Relaxed surfaces of CuGeAsTe (R3m)

Miller indices refer to the conventional cell with roughly a = 4.2 Å, c = 20.4 Å. A slab's termination, or an adsorbate's site, needn't be the most stable one. Unless it was free, the lattice is the bulk crystal's, which may come from another functional.

A (0001) slab with CO2H added as an adsorbate (As6CCu6Ge6HO2Te6), relaxed in RPBE with the first 18 atoms held:
28
Lattice="0 7.2956 0 -6.3182 3.6478 0 0 0 25.5603" pbc="T T F"
Cu -2.106 1.216 6.432
Cu -4.212 4.864 6.432
Cu 0 4.864 6.432
Te 0 0 6.612
Te -2.106 3.648 6.612
Te -4.212 7.296 6.612
Ge 0 0 9.349
Ge -2.106 3.648 9.349
Ge -4.212 7.296 9.349
As -4.212 2.432 10.326
As 0 2.432 10.326
As -2.106 6.08 10.326
Cu -4.212 2.432 12.734
Cu 0 2.432 12.734
Cu -2.106 6.08 12.734
Te -2.106 1.216 13.522
Te -4.212 4.864 13.522
Te 0 4.864 13.522
Ge -4.052 4.95 16.209
Ge -6.317 8.308 16.189
Ge -2.273 8.602 16.194
As -6.318 10.938 16.775
As -2.085 3.625 17.297
As -4.225 7.312 17.299
C -0.147 7.213 18.819
O -5.358 4.087 19.423
O -1.099 6.755 19.412
H -5.503 4.009 20.391

A (0001) slab with CO2H added as an adsorbate (As6CCu6Ge6HO2Te6), relaxed in RPBE with the first 18 atoms held:
28
Lattice="0 7.2956 0 -6.3182 3.6478 0 0 0 25.5603" pbc="T T F"
As 0 0 5.835
As -2.106 3.648 5.835
As -4.212 7.296 5.835
Ge -2.106 1.216 6.849
Ge -4.212 4.864 6.849
Ge 0 4.864 6.849
Te -2.106 1.216 9.539
Te -4.212 4.864 9.539
Te 0 4.864 9.539
Cu -4.212 2.432 10.326
Cu 0 2.432 10.326
Cu -2.106 6.08 10.326
As -4.212 2.432 12.734
As 0 2.432 12.734
As -2.106 6.08 12.734
Ge 0 0 13.711
Ge -2.106 3.648 13.711
Ge -4.212 7.296 13.711
Te -2.045 3.687 16.403
Te -0.02 7.183 16.409
Te -4.324 7.341 16.409
Cu -4.235 4.861 16.555
Cu -2.125 8.499 16.557
Cu -0.031 4.85 17.506
C -6.129 8.593 19.458
O -5.034 9.328 19.869
O -0.557 4.413 20.262
H -5.027 9.303 20.854
